Relaxed structures from a DFT study of an O vacancy near the interface of amorphous HfO2 on monolayer WS2

They can include metastable forms and reference structures, such as a clean host or a free molecule. Learned potentials proposed many of the starting structures, and made any amorphous part.

A reaction's end (H9Hf46O95S32W16, charge +1), relaxed in r2SCAN+rVV10:
198
Lattice="12.6808 0 0 0 10.9819 0 0 0 19.6542" pbc="T T T"
S 7.799 1.411 1.513
S 6.214 4.149 1.547
S 9.424 4.131 1.523
S 1.507 6.903 1.541
S 7.805 6.895 1.505
S 11.015 6.879 1.491
S 9.419 9.662 1.507
S 12.615 9.674 1.514
S 1.509 1.422 1.561
S 4.628 1.421 1.578
S 11.024 1.406 1.555
S 3.063 4.147 1.604
S 12.614 4.134 1.554
S 4.629 6.927 1.583
S 3.083 9.678 1.562
S 6.224 9.667 1.553
W 11.015 8.723 3.04
W 6.237 0.505 3.117
W 9.39 0.498 3.072
W 12.62 0.504 3.122
W 7.823 3.239 3.083
W 11.004 3.243 3.11
W 3.069 5.994 3.139
W 6.24 5.99 3.101
W 9.406 5.983 3.056
W 12.596 5.986 3.089
W 1.494 8.733 3.098
W 7.82 8.727 3.069
W 4.661 8.752 3.132
W 3.052 0.512 3.159
W 1.49 3.215 3.168
W 4.658 3.242 3.152
S 9.405 4.169 4.646
S 7.84 6.907 4.637
S 10.978 6.901 4.603
S 9.427 9.616 4.583
S 12.581 9.62 4.635
S 4.658 1.414 4.721
S 7.83 1.422 4.663
S 10.957 1.395 4.66
S 3.085 4.163 4.736
S 6.271 4.169 4.673
S 12.566 4.179 4.685
S 1.478 6.912 4.679
S 4.677 6.911 4.684
S 3.061 9.637 4.695
S 6.269 9.648 4.681
S 1.486 1.406 4.761
H 8.919 10.064 6.672
H 11.329 7.335 6.871
H 8.975 3.396 7.136
O 12.012 2.516 7.329
O 11.835 10.614 7.303
O 9.077 10.733 7.35
H 6.301 5.416 7.388
O 12.133 7.434 7.401
Hf 10.639 1.143 7.496
O 3.585 6.65 7.538
O 6.632 6.309 7.57
O 1.576 4.664 7.679
O 5.28 3.86 7.779
O 4.24 9.766 7.829
O 8.898 2.817 7.916
O 1.846 9.723 7.99
Hf 3.585 4.811 8.172
Hf 2.996 0.432 8.338
O 5.023 1.113 8.294
Hf 0.894 2.835 8.385
O 11.077 4.888 8.444
Hf 12.578 9.235 8.433
O 7.482 8.972 8.492
Hf 6.583 2.602 8.637
Hf 0.101 5.816 8.602
Hf 3.221 8.185 8.674
Hf 5.906 10.22 8.842
O 1.273 7.474 9.106
O 7.416 0.685 9.209
O 1.057 1.084 9.264
Hf 7.147 7.046 9.272
O 10.39 0.711 9.413
O 9.068 6.375 9.417
O 10.645 8.812 9.416
Hf 9.04 10.03 9.399
O 3.154 3.034 9.609
O 7.406 4.377 9.551
Hf 9.549 4.356 9.642
O 5.212 8.034 9.586
H 3.99 2.535 9.7
O 0.788 4.15 10.065
O 3.556 5.546 10.078
O 3.125 0.126 10.302
O 0.401 9.671 10.371
O 5.865 2.535 10.493
O 12.138 6.485 10.45
O 11.127 3.163 10.582
O 3.007 8.247 10.822
O 8.386 8.505 10.842
O 5.741 10.554 10.778
O 8.519 2.648 10.969
Hf 10.144 7.317 10.955
O 6.452 6.219 11.085
Hf 1.109 0.486 11.209
Hf 0.827 7.887 11.223
Hf 10.26 1.544 11.306
Hf 4.544 6.87 11.348
O 8.802 10.916 11.29
Hf 7.04 1.067 11.424
O 10.194 5.296 11.408
Hf 2.727 4.051 11.481
Hf 6.748 4.169 11.552
Hf 12.13 4.652 11.681
Hf 3.995 10.122 11.861
O 1.426 5.556 11.995
O 1.741 2.29 12.09
O 11.575 8.228 12.122
O 11.99 0.742 12.19
O 4.76 4.393 12.195
O 5.216 8.555 12.461
O 2.031 10.256 12.504
Hf 8.191 9.288 12.761
O 4.496 0.586 13.034
O 6.771 2.459 13.002
O 8.111 4.687 13.018
O 9.221 7.384 12.988
O 1.432 7.918 13.084
O 3.685 6.588 13.214
O 7.093 10.896 13.181
O 9.743 1.701 13.276
O 12.261 3.575 13.379
O 9.889 9.829 13.511
O 2.702 4.056 13.635
O 12.127 6.152 13.68
Hf 1.714 6.109 14.053
Hf 10.991 7.95 14.078
Hf 11.105 0.371 14.155
Hf 1.278 2.59 14.173
O 5.959 5.976 14.194
Hf 8.475 3.031 14.276
Hf 8.003 6.291 14.401
Hf 5.005 7.799 14.355
O 7.152 8.325 14.405
Hf 1.549 9.474 14.421
Hf 5.831 0.889 14.455
Hf 4.567 4.514 14.458
O 12.188 9.604 14.547
O 1.674 0.558 14.684
O 3.503 9.104 14.847
O 4.72 2.525 15.1
O 9.943 6.186 15.147
Hf 11.501 4.789 15.211
O 0.88 4.564 15.341
O 12.387 1.767 15.353
O 1.298 7.555 15.425
O 7.464 1.797 15.513
O 10.126 3.275 15.454
O 7.758 4.537 15.503
O 3.337 5.784 15.52
O 5.657 10.275 15.648
O 10.119 0.551 15.82
O 9.888 8.718 15.885
O 2.216 2.616 16.113
O 5.188 7.792 16.386
O 11.929 6.548 16.456
O 7.802 6.933 16.481
O 5.238 4.516 16.58
Hf 7.031 8.892 16.632
Hf 1.238 0.736 16.743
O 1.592 9.686 16.669
Hf 3.844 9.516 16.871
Hf 11.169 2.092 17.058
Hf 4.191 2.485 17.088
Hf 10.11 7.124 17.133
O 8.028 10.535 17.143
O 11.769 4.087 17.179
O 3.303 0.548 17.292
Hf 1.177 3.999 17.32
Hf 7.158 5.073 17.337
Hf 0.766 7.741 17.299
O 12.019 0.132 17.407
Hf 10.203 10.191 17.381
Hf 7.704 1.563 17.491
Hf 3.753 5.997 17.481
O 3.01 7.922 17.823
O 5.76 1.585 17.886
O 1.57 5.934 17.885
O 0.501 2.221 18.025
O 11.535 8.479 17.963
O 7.806 3.439 18.125
O 3.204 4.007 18.062
O 9.698 1.266 18.206
O 9.11 5.672 18.244
O 5.595 9.463 18.154
O 8.868 8.525 18.259
O 5.627 6.049 18.528
H 5.78 10.326 18.555
H 9.483 4.904 18.695
H 5.778 6.741 19.183
H 8.745 8.357 19.201

A reaction's end (H9Hf46O95S32W16, charge +1), relaxed in r2SCAN+rVV10:
198
Lattice="12.6808 0 0 0 10.9819 0 0 0 19.6542" pbc="T T T"
S 7.843 1.407 1.524
S 9.469 4.125 1.533
S 7.846 6.893 1.519
S 11.063 6.875 1.502
S 9.463 9.656 1.52
S 12.662 9.674 1.532
S 1.56 1.419 1.571
S 4.669 1.417 1.607
S 11.072 1.396 1.571
S 3.107 4.143 1.628
S 6.255 4.148 1.565
S 12.664 4.128 1.571
S 1.555 6.9 1.56
S 4.673 6.927 1.607
S 3.127 9.677 1.585
S 6.268 9.664 1.569
W 6.291 0.501 3.134
W 9.43 0.493 3.087
W 12.678 0.508 3.14
W 7.868 3.234 3.096
W 11.048 3.238 3.121
W 6.286 5.989 3.121
W 9.451 5.979 3.065
W 12.643 5.981 3.104
W 1.538 8.729 3.117
W 7.866 8.723 3.085
W 11.058 8.718 3.053
W 3.084 0.511 3.185
W 1.534 3.2 3.19
W 4.703 3.244 3.175
W 3.113 5.993 3.162
W 4.706 8.752 3.154
S 11.021 6.894 4.612
S 9.475 9.611 4.599
S 12.623 9.619 4.65
S 4.705 1.41 4.738
S 7.88 1.423 4.681
S 11.002 1.394 4.675
S 6.322 4.168 4.69
S 9.451 4.165 4.657
S 12.607 4.173 4.7
S 1.518 6.909 4.699
S 4.722 6.91 4.707
S 7.89 6.903 4.651
S 3.103 9.631 4.718
S 6.318 9.645 4.701
S 1.534 1.405 4.803
S 3.127 4.159 4.76
H 8.923 10.096 6.674
H 11.272 7.357 6.875
H 4.967 1.256 7.093
H 8.966 3.44 7.155
H 6.255 5.449 7.333
O 11.822 10.628 7.299
O 12.005 2.55 7.405
O 12.081 7.461 7.397
O 9.059 10.761 7.361
Hf 10.652 1.171 7.494
O 6.649 6.31 7.543
O 1.518 4.683 7.633
O 3.565 6.582 7.577
O 5.32 3.835 7.769
O 8.877 2.872 7.942
O 4.201 9.787 7.881
O 1.807 9.706 7.971
O 5.056 1.13 8.06
Hf 3.56 4.69 8.201
Hf 2.867 0.388 8.386
O 11.014 4.934 8.4
Hf 12.528 9.235 8.43
Hf 0.907 2.894 8.481
O 7.489 8.938 8.491
Hf 0.065 5.826 8.582
Hf 6.678 2.712 8.69
Hf 3.205 8.136 8.657
Hf 5.917 10.121 8.84
O 1.253 7.472 9.089
O 7.338 0.68 9.192
O 1.004 1.048 9.242
Hf 7.143 6.984 9.275
O 10.363 0.735 9.413
O 9.081 6.427 9.416
O 10.627 8.85 9.422
Hf 9.024 10.054 9.399
O 2.919 3.117 9.481
Hf 9.565 4.407 9.645
O 7.402 4.48 9.566
O 5.225 8.033 9.566
O 0.621 4.236 10.02
O 3.598 5.531 10.08
O 3.101 0.143 10.316
O 12.107 6.532 10.442
O 0.386 9.665 10.36
O 5.865 2.566 10.477
O 11.074 3.199 10.611
O 5.684 10.56 10.744
O 3.002 8.235 10.799
O 8.462 2.654 10.915
O 8.371 8.532 10.854
Hf 10.135 7.355 10.969
O 6.444 6.231 11.121
Hf 1.069 0.482 11.213
Hf 0.818 7.892 11.209
Hf 10.22 1.567 11.303
O 8.761 10.942 11.283
Hf 6.987 1.067 11.409
Hf 2.775 3.992 11.376
O 10.174 5.34 11.418
Hf 4.531 6.868 11.352
Hf 6.74 4.176 11.582
Hf 12.11 4.697 11.713
Hf 3.969 10.123 11.874
O 1.445 5.504 11.966
O 1.701 2.286 12.05
O 11.571 8.252 12.137
O 11.951 0.74 12.171
O 4.758 4.368 12.2
O 5.197 8.564 12.459
O 1.998 10.237 12.488
Hf 8.173 9.294 12.77
O 4.484 0.6 13.02
O 6.762 2.458 13.003
O 8.115 4.678 13.028
O 9.209 7.395 12.998
O 1.429 7.894 13.068
O 3.683 6.581 13.208
O 7.055 10.89 13.167
O 9.717 1.71 13.271
O 12.24 3.559 13.378
O 9.873 9.837 13.51
O 2.705 4.023 13.625
O 12.108 6.13 13.637
Hf 1.721 6.079 14.022
Hf 11.092 0.376 14.149
Hf 10.981 7.948 14.083
Hf 1.272 2.591 14.151
O 5.949 5.963 14.187
Hf 8.459 3.025 14.293
Hf 7.989 6.289 14.406
Hf 4.996 7.79 14.353
O 7.133 8.322 14.407
Hf 1.533 9.454 14.41
Hf 5.817 0.882 14.459
Hf 4.551 4.492 14.45
O 12.173 9.605 14.547
O 1.656 0.55 14.662
O 3.496 9.107 14.828
O 4.71 2.511 15.107
O 9.928 6.169 15.14
Hf 11.49 4.777 15.196
O 12.376 1.762 15.348
O 0.87 4.557 15.324
O 1.295 7.536 15.401
O 7.445 1.784 15.52
O 10.112 3.266 15.458
O 7.739 4.533 15.509
O 3.327 5.769 15.509
O 5.642 10.271 15.652
O 10.104 0.546 15.814
O 9.869 8.709 15.879
O 2.203 2.606 16.104
O 11.915 6.557 16.412
O 5.171 7.785 16.38
O 7.787 6.927 16.482
O 5.222 4.505 16.583
Hf 7.015 8.885 16.638
O 1.578 9.676 16.647
Hf 1.222 0.729 16.723
Hf 3.828 9.51 16.86
Hf 11.158 2.087 17.054
Hf 4.174 2.476 17.092
Hf 10.099 7.114 17.125
O 8.014 10.527 17.141
O 11.759 4.089 17.167
O 3.286 0.538 17.282
Hf 1.164 3.989 17.306
Hf 7.141 5.066 17.343
Hf 0.756 7.732 17.275
O 12.006 0.122 17.397
Hf 10.192 10.184 17.374
Hf 7.688 1.553 17.501
Hf 3.736 5.987 17.471
O 2.992 7.914 17.809
O 5.743 1.577 17.894
O 1.551 5.927 17.867
O 11.526 8.464 17.949
O 0.483 2.213 18.011
O 7.793 3.431 18.125
O 3.183 3.999 18.059
O 9.687 1.255 18.202
O 9.098 5.666 18.242
O 5.574 9.451 18.154
O 8.862 8.519 18.259
O 5.604 6.042 18.527
H 5.757 10.309 18.566
H 9.471 4.903 18.701
H 5.742 6.718 19.203
H 8.746 8.346 19.2

A reaction's end (H9Hf46O95S32W16, charge +1), relaxed in r2SCAN+rVV10:
198
Lattice="12.6808 0 0 0 10.9819 0 0 0 19.6542" pbc="T T T"
S 1.404 1.412 1.538
S 4.553 1.416 1.538
S 7.72 1.41 1.502
S 10.923 1.415 1.53
S 9.332 4.137 1.508
S 12.511 4.143 1.519
S 6.136 4.153 1.516
S 1.412 6.897 1.515
S 7.721 6.899 1.492
S 10.918 6.886 1.478
S 2.996 9.661 1.524
S 6.14 9.66 1.537
S 9.329 9.669 1.502
S 12.519 9.66 1.488
S 2.979 4.154 1.558
S 4.545 6.918 1.551
W 9.317 5.985 3.044
W 10.929 8.725 3.032
W 2.98 0.496 3.107
W 6.148 0.501 3.094
W 9.313 0.504 3.066
W 12.5 0.484 3.091
W 1.397 3.238 3.114
W 4.57 3.242 3.106
W 7.734 3.243 3.065
W 10.916 3.248 3.088
W 2.981 5.989 3.109
W 6.151 5.989 3.078
W 12.5 5.983 3.067
W 1.405 8.729 3.07
W 4.568 8.74 3.104
W 7.733 8.728 3.06
S 7.736 1.422 4.642
S 10.885 1.405 4.643
S 6.169 4.166 4.645
S 9.316 4.17 4.63
S 7.747 6.905 4.623
S 10.892 6.9 4.593
S 9.338 9.622 4.581
S 12.497 9.617 4.615
S 1.383 1.396 4.665
S 4.568 1.412 4.671
S 2.993 4.16 4.681
S 12.487 4.175 4.656
S 1.39 6.906 4.651
S 4.581 6.904 4.661
S 2.974 9.639 4.661
S 6.17 9.646 4.659
H 8.983 10.113 6.696
H 11.246 7.434 6.942
H 9.001 3.422 7.164
H 2.35 2.018 7.311
O 11.854 10.666 7.277
O 12.063 2.562 7.4
H 6.261 5.438 7.415
O 12.107 7.515 7.373
O 9.108 10.791 7.37
Hf 10.68 1.208 7.555
O 1.562 4.705 7.631
O 6.651 6.315 7.568
O 3.578 6.646 7.628
O 5.268 3.878 7.784
O 8.936 2.826 7.931
O 4.247 9.825 7.873
O 1.868 9.809 8.009
O 5.075 1.123 8.284
Hf 3.567 4.769 8.278
Hf 3.059 0.517 8.428
O 11.006 4.982 8.373
Hf 12.6 9.294 8.419
Hf 0.944 2.911 8.517
O 7.516 8.986 8.496
Hf 0.07 5.852 8.571
Hf 6.545 2.611 8.678
Hf 3.213 8.232 8.668
Hf 5.939 10.221 8.871
O 1.259 7.526 9.073
O 7.437 0.697 9.247
O 1.065 1.097 9.297
Hf 7.163 7.05 9.273
O 9.074 6.421 9.431
O 10.664 8.847 9.416
Hf 9.062 10.061 9.417
O 10.432 0.728 9.453
O 2.939 3.139 9.526
O 7.432 4.394 9.563
Hf 9.57 4.396 9.629
O 5.248 8.08 9.59
O 0.571 4.281 9.96
O 3.652 5.524 10.165
O 3.147 0.152 10.36
O 0.396 9.705 10.372
O 5.902 2.547 10.539
O 12.151 6.547 10.452
O 11.105 3.191 10.6
O 3.017 8.268 10.794
O 5.75 10.571 10.804
O 8.403 8.535 10.859
O 8.525 2.661 11.023
Hf 10.168 7.35 10.957
O 6.465 6.221 11.1
Hf 1.12 0.494 11.23
Hf 0.834 7.937 11.2
Hf 10.272 1.571 11.343
Hf 4.578 6.945 11.327
O 8.832 10.932 11.32
O 10.21 5.337 11.399
Hf 7.065 1.075 11.45
Hf 2.903 3.966 11.456
Hf 6.811 4.168 11.576
Hf 12.147 4.69 11.704
Hf 4.022 10.157 11.916
O 1.491 5.41 11.988
O 1.759 2.287 12.086
O 11.596 8.26 12.143
O 12.008 0.75 12.217
O 4.84 4.274 12.275
O 5.229 8.578 12.498
O 2.036 10.222 12.504
Hf 8.22 9.288 12.781
O 8.168 4.676 13.049
O 9.244 7.387 13.003
O 4.505 0.618 13.084
O 6.818 2.442 13.056
O 1.462 7.87 13.057
O 3.723 6.561 13.165
O 7.102 10.877 13.198
O 9.773 1.691 13.318
O 12.269 3.551 13.387
O 9.916 9.823 13.541
O 12.144 6.121 13.629
O 2.77 4 13.68
Hf 1.778 6.062 14.011
Hf 11.022 7.931 14.084
Hf 11.142 0.354 14.17
Hf 1.305 2.581 14.164
O 5.996 5.944 14.199
Hf 8.507 3.019 14.308
Hf 8.03 6.282 14.414
Hf 5.013 7.742 14.362
O 7.163 8.312 14.416
Hf 1.578 9.436 14.411
Hf 5.879 0.882 14.486
Hf 4.623 4.453 14.469
O 12.219 9.576 14.573
O 1.685 0.535 14.679
O 3.544 9.103 14.838
O 9.968 6.159 15.146
O 4.768 2.495 15.159
Hf 11.538 4.77 15.189
O 0.919 4.553 15.328
O 12.418 1.757 15.373
O 1.365 7.52 15.397
O 10.159 3.265 15.486
O 7.78 4.525 15.53
O 3.416 5.801 15.491
O 7.502 1.784 15.559
O 5.69 10.287 15.694
O 10.154 0.536 15.841
O 9.893 8.705 15.898
O 2.245 2.59 16.123
O 11.963 6.569 16.385
O 5.221 7.784 16.384
O 7.83 6.922 16.495
O 5.269 4.498 16.62
Hf 7.068 8.884 16.622
Hf 1.259 0.717 16.737
O 1.623 9.665 16.654
Hf 3.879 9.505 16.865
Hf 11.199 2.09 17.067
Hf 4.214 2.457 17.125
Hf 10.146 7.104 17.124
O 11.807 4.098 17.177
O 8.057 10.521 17.188
O 3.322 0.526 17.317
Hf 1.208 3.983 17.308
Hf 0.805 7.726 17.263
O 12.049 0.118 17.43
Hf 7.181 5.066 17.354
Hf 10.234 10.176 17.388
Hf 7.728 1.552 17.533
Hf 3.787 5.985 17.466
O 3.046 7.91 17.819
O 5.782 1.569 17.943
O 1.6 5.923 17.862
O 0.524 2.215 18.031
O 11.578 8.448 17.957
O 3.227 3.998 18.072
O 9.728 1.268 18.225
O 7.817 3.434 18.166
O 9.15 5.657 18.25
O 5.63 9.419 18.167
O 8.92 8.498 18.273
O 5.651 6.088 18.535
H 5.824 10.281 18.566
H 9.525 4.87 18.663
H 5.809 6.893 19.044
H 8.794 8.305 19.207

A reaction's end (H9Hf46O95S32W16, charge +1), relaxed in r2SCAN+rVV10:
198
Lattice="12.6808 0 0 0 10.9819 0 0 0 19.6542" pbc="T T T"
S 1.453 1.433 1.531
S 7.73 1.423 1.5
S 9.354 4.14 1.518
S 12.543 4.143 1.543
S 6.145 4.156 1.541
S 1.439 6.918 1.527
S 7.737 6.905 1.496
S 10.945 6.89 1.479
S 6.154 9.682 1.547
S 9.346 9.671 1.503
S 12.541 9.694 1.508
S 4.557 1.428 1.572
S 10.954 1.408 1.555
S 2.992 4.155 1.594
S 4.562 6.939 1.569
S 3.014 9.691 1.553
W 9.339 5.996 3.049
W 10.94 8.729 3.032
W 6.175 0.52 3.112
W 9.303 0.505 3.069
W 12.578 0.532 3.111
W 7.753 3.244 3.078
W 4.587 3.25 3.144
W 10.932 3.252 3.1
W 3.002 6.008 3.125
W 6.17 6 3.092
W 12.53 6.001 3.075
W 1.424 8.746 3.086
W 7.746 8.734 3.062
W 4.592 8.763 3.122
W 2.975 0.525 3.153
W 1.419 3.211 3.154
S 9.336 4.178 4.639
S 7.769 6.915 4.628
S 10.914 6.912 4.597
S 9.353 9.619 4.575
S 12.511 9.638 4.619
S 4.587 1.424 4.716
S 7.76 1.435 4.669
S 10.88 1.4 4.652
S 3.012 4.172 4.725
S 6.199 4.18 4.663
S 12.499 4.198 4.666
S 1.412 6.925 4.664
S 4.607 6.922 4.675
S 2.993 9.644 4.687
S 6.197 9.659 4.676
S 1.437 1.424 4.775
H 0.102 2.042 6.532
H 8.99 10.066 6.646
H 11.364 7.452 6.769
H 9.009 3.418 7.128
O 12.187 2.433 7.206
O 9.087 10.738 7.338
O 11.817 10.673 7.294
H 6.253 5.434 7.376
O 12.116 7.516 7.378
Hf 10.564 1.149 7.5
O 6.65 6.302 7.558
O 3.527 6.627 7.591
O 1.472 4.69 7.679
O 5.259 3.877 7.781
O 8.972 2.828 7.903
O 4.236 9.817 7.876
O 1.864 9.804 8.016
Hf 3.526 4.744 8.19
O 5.068 1.119 8.272
Hf 3.051 0.523 8.406
O 11.149 4.767 8.437
Hf 12.612 9.307 8.428
O 7.512 8.965 8.498
Hf 0.066 5.897 8.555
Hf 6.53 2.608 8.652
Hf 0.892 2.958 8.704
Hf 3.221 8.209 8.667
Hf 5.937 10.214 8.843
O 1.259 7.532 9.093
O 7.442 0.692 9.216
O 1.009 1.079 9.276
Hf 7.172 7.02 9.257
O 10.392 0.753 9.405
O 2.876 3.051 9.417
O 9.12 6.372 9.392
O 10.662 8.85 9.423
Hf 9.05 10.03 9.419
O 7.437 4.386 9.549
O 5.234 8.027 9.57
Hf 9.573 4.346 9.66
O 0.748 4.327 10.139
O 3.605 5.486 10.092
O 3.127 0.145 10.338
O 12.125 6.534 10.437
O 0.396 9.684 10.384
O 5.907 2.54 10.519
O 11.207 3.158 10.587
O 3.022 8.23 10.807
O 8.405 8.513 10.847
O 5.755 10.568 10.774
O 8.578 2.674 10.977
Hf 10.162 7.33 10.958
O 6.478 6.22 11.081
Hf 1.124 0.468 11.23
Hf 0.833 7.904 11.221
Hf 10.3 1.558 11.331
Hf 4.566 6.866 11.335
O 8.843 10.925 11.3
Hf 7.075 1.071 11.422
Hf 2.777 4.015 11.415
O 10.202 5.3 11.41
Hf 6.779 4.173 11.558
Hf 12.141 4.717 11.758
Hf 4.024 10.123 11.878
O 1.479 5.537 12.026
O 1.733 2.291 12.056
O 11.585 8.24 12.136
O 12.01 0.726 12.211
O 4.795 4.38 12.198
O 5.243 8.55 12.452
O 2.052 10.223 12.504
Hf 8.213 9.282 12.774
O 6.808 2.449 13.008
O 8.14 4.679 13.028
O 9.24 7.378 12.992
O 4.506 0.577 13.058
O 1.436 7.9 13.085
O 3.715 6.592 13.207
O 7.106 10.886 13.171
O 9.77 1.698 13.289
O 12.267 3.549 13.393
O 9.906 9.821 13.53
O 2.744 4.019 13.62
O 12.118 6.118 13.634
Hf 1.769 6.094 14.049
Hf 11.008 7.941 14.09
Hf 11.133 0.359 14.173
Hf 1.302 2.586 14.164
O 5.983 5.965 14.19
Hf 8.497 3.024 14.292
Hf 4.596 4.489 14.448
Hf 8.022 6.281 14.407
Hf 5.033 7.789 14.351
O 7.174 8.318 14.406
Hf 1.571 9.455 14.423
Hf 5.863 0.878 14.464
O 12.208 9.589 14.562
O 1.683 0.549 14.669
O 3.532 9.101 14.837
O 4.755 2.511 15.107
O 9.96 6.168 15.148
Hf 11.522 4.776 15.211
O 0.906 4.558 15.326
O 12.41 1.76 15.362
O 1.336 7.541 15.42
O 7.491 1.783 15.525
O 10.147 3.266 15.47
O 7.774 4.526 15.51
O 3.37 5.764 15.51
O 5.686 10.265 15.652
O 10.139 0.543 15.831
O 9.898 8.707 15.891
O 2.24 2.606 16.105
O 11.951 6.563 16.412
O 5.209 7.78 16.38
O 7.822 6.922 16.484
O 5.262 4.505 16.585
Hf 7.057 8.88 16.639
Hf 1.258 0.729 16.735
O 1.614 9.678 16.66
Hf 3.869 9.508 16.866
Hf 11.193 2.087 17.067
Hf 4.214 2.477 17.092
Hf 10.133 7.112 17.134
O 11.798 4.092 17.177
O 8.05 10.525 17.154
O 3.325 0.538 17.28
Hf 1.205 3.991 17.311
Hf 7.176 5.064 17.346
Hf 0.791 7.734 17.291
O 12.042 0.122 17.411
Hf 10.225 10.183 17.39
Hf 7.725 1.553 17.508
Hf 3.779 5.989 17.475
O 3.032 7.914 17.814
O 5.778 1.575 17.892
O 1.589 5.927 17.87
O 0.522 2.216 18.017
O 11.559 8.462 17.96
O 7.825 3.43 18.132
O 3.224 4.001 18.058
O 9.722 1.256 18.212
O 9.13 5.662 18.244
O 5.617 9.44 18.152
O 8.892 8.511 18.26
O 5.644 6.047 18.528
H 5.803 10.29 18.579
H 9.498 4.904 18.715
H 5.793 6.73 19.194
H 8.764 8.347 19.202

A reaction's end (H9Hf46O95S32W16, charge +1), relaxed in HSE06+D3(BJ):
198
Lattice="12.6808 0 0 0 10.9819 0 0 0 19.6542" pbc="T T T"
S 4.523 1.384 1.549
S 7.691 1.38 1.525
S 6.107 4.124 1.533
S 9.3 4.112 1.528
S 12.475 4.115 1.535
S 1.376 6.868 1.529
S 7.692 6.872 1.516
S 10.883 6.86 1.504
S 2.961 9.63 1.537
S 9.293 9.636 1.534
S 12.48 9.631 1.51
S 1.368 1.381 1.55
S 10.888 1.385 1.552
S 2.946 4.123 1.564
S 4.515 6.887 1.563
S 6.109 9.627 1.551
W 10.895 8.697 3.047
W 2.947 0.467 3.103
W 6.115 0.47 3.096
W 9.28 0.475 3.078
W 12.468 0.456 3.096
W 1.364 3.208 3.11
W 4.537 3.212 3.101
W 7.701 3.214 3.07
W 10.883 3.221 3.092
W 2.948 5.958 3.103
W 6.118 5.959 3.082
W 9.284 5.957 3.056
W 12.467 5.955 3.071
W 1.371 8.7 3.072
W 4.534 8.71 3.103
W 7.697 8.698 3.072
S 7.699 1.393 4.633
S 10.858 1.38 4.634
S 6.132 4.134 4.632
S 9.283 4.139 4.623
S 12.459 4.145 4.642
S 1.36 6.876 4.635
S 4.544 6.873 4.645
S 7.711 6.873 4.62
S 10.863 6.87 4.593
S 2.941 9.61 4.645
S 6.131 9.617 4.649
S 9.301 9.593 4.583
S 12.469 9.591 4.609
S 1.356 1.37 4.652
S 4.534 1.383 4.654
S 2.959 4.129 4.66
H 9.019 10.13 6.687
H 11.279 7.442 6.898
H 9.012 3.432 7.15
H 2.361 2.035 7.306
O 11.854 10.68 7.27
O 12.066 2.571 7.404
H 6.268 5.455 7.439
O 12.12 7.532 7.356
O 9.117 10.801 7.367
Hf 10.686 1.221 7.553
O 1.569 4.723 7.64
O 6.673 6.323 7.578
O 3.571 6.656 7.655
O 5.27 3.901 7.804
O 8.952 2.843 7.916
O 4.245 9.844 7.877
O 1.867 9.828 8
O 5.074 1.138 8.284
Hf 3.569 4.783 8.304
Hf 3.055 0.529 8.425
O 10.998 5.022 8.364
Hf 12.598 9.31 8.41
Hf 0.95 2.932 8.513
O 7.514 9.012 8.505
Hf 0.068 5.871 8.572
Hf 6.543 2.627 8.686
Hf 3.205 8.256 8.661
Hf 5.937 10.246 8.87
O 1.247 7.556 9.069
O 7.435 0.712 9.247
O 1.083 1.122 9.299
Hf 7.166 7.08 9.275
O 10.431 0.74 9.45
O 9.064 6.433 9.444
O 10.667 8.857 9.408
Hf 9.069 10.075 9.414
O 2.926 3.168 9.539
O 7.453 4.376 9.573
Hf 9.582 4.416 9.623
O 5.249 8.098 9.585
O 0.532 4.295 9.937
O 3.67 5.517 10.196
O 3.149 0.16 10.357
O 0.395 9.732 10.362
O 5.911 2.556 10.547
O 12.17 6.564 10.458
O 11.089 3.209 10.61
O 3.018 8.277 10.774
O 5.752 10.582 10.801
O 8.42 8.549 10.862
O 8.524 2.658 11.045
Hf 10.179 7.362 10.95
O 6.455 6.222 11.08
Hf 1.132 0.511 11.227
Hf 0.835 7.972 11.196
Hf 10.272 1.582 11.344
Hf 4.581 6.973 11.314
O 8.836 10.941 11.316
O 10.225 5.358 11.39
Hf 7.07 1.083 11.454
Hf 2.94 3.964 11.487
Hf 6.825 4.171 11.583
Hf 12.156 4.702 11.704
Hf 4.031 10.183 11.917
O 1.501 5.376 11.996
O 1.782 2.29 12.098
O 11.604 8.272 12.135
O 12.017 0.77 12.208
O 4.868 4.248 12.306
O 5.209 8.589 12.501
O 2.042 10.225 12.493
Hf 8.24 9.301 12.782
O 9.255 7.404 13.004
O 1.483 7.869 13.043
O 4.527 0.638 13.077
O 6.84 2.442 13.065
O 8.175 4.686 13.058
O 3.741 6.549 13.152
O 7.109 10.879 13.191
O 9.789 1.701 13.318
O 12.287 3.566 13.386
O 9.931 9.835 13.539
O 12.158 6.132 13.634
O 2.789 4.003 13.692
Hf 1.788 6.066 14.002
Hf 11.031 7.95 14.073
Hf 11.161 0.367 14.16
Hf 1.315 2.591 14.165
O 6.013 5.955 14.205
Hf 8.526 3.031 14.311
Hf 8.046 6.296 14.423
Hf 5.016 7.74 14.356
O 7.169 8.319 14.409
Hf 1.588 9.437 14.404
Hf 5.898 0.9 14.479
Hf 4.64 4.466 14.475
O 12.236 9.591 14.542
O 1.689 0.535 14.675
O 3.553 9.103 14.834
O 9.992 6.186 15.148
O 4.786 2.503 15.168
Hf 11.557 4.785 15.193
O 0.936 4.555 15.325
O 12.433 1.762 15.365
O 1.347 7.527 15.383
O 10.179 3.282 15.475
O 7.805 4.545 15.535
O 3.433 5.826 15.483
O 7.519 1.797 15.559
O 5.698 10.302 15.686
O 10.178 0.544 15.832
O 9.952 8.71 15.894
O 2.255 2.587 16.119
O 11.982 6.534 16.431
O 5.226 7.806 16.379
O 7.841 6.949 16.501
O 5.28 4.519 16.615
Hf 7.054 8.906 16.614
O 1.639 9.665 16.643
Hf 1.275 0.719 16.729
Hf 3.881 9.504 16.859
Hf 11.219 2.088 17.058
Hf 4.226 2.449 17.126
Hf 10.176 7.118 17.132
O 11.829 4.079 17.17
O 8.073 10.521 17.178
O 3.33 0.529 17.315
Hf 1.222 3.979 17.304
Hf 0.826 7.718 17.26
O 12.065 0.127 17.425
Hf 7.198 5.079 17.356
Hf 10.256 10.184 17.373
Hf 7.743 1.558 17.531
Hf 3.796 5.982 17.463
O 3.05 7.909 17.811
O 5.797 1.571 17.942
O 1.629 5.915 17.86
O 0.546 2.21 18.024
O 11.619 8.451 17.952
O 3.241 3.993 18.06
O 9.739 1.272 18.21
O 7.819 3.44 18.156
O 9.163 5.665 18.246
O 5.63 9.452 18.16
O 8.985 8.522 18.284
O 5.656 6.079 18.539
H 5.809 10.326 18.528
H 9.533 4.884 18.663
H 5.812 6.839 19.104
H 8.888 8.386 19.227
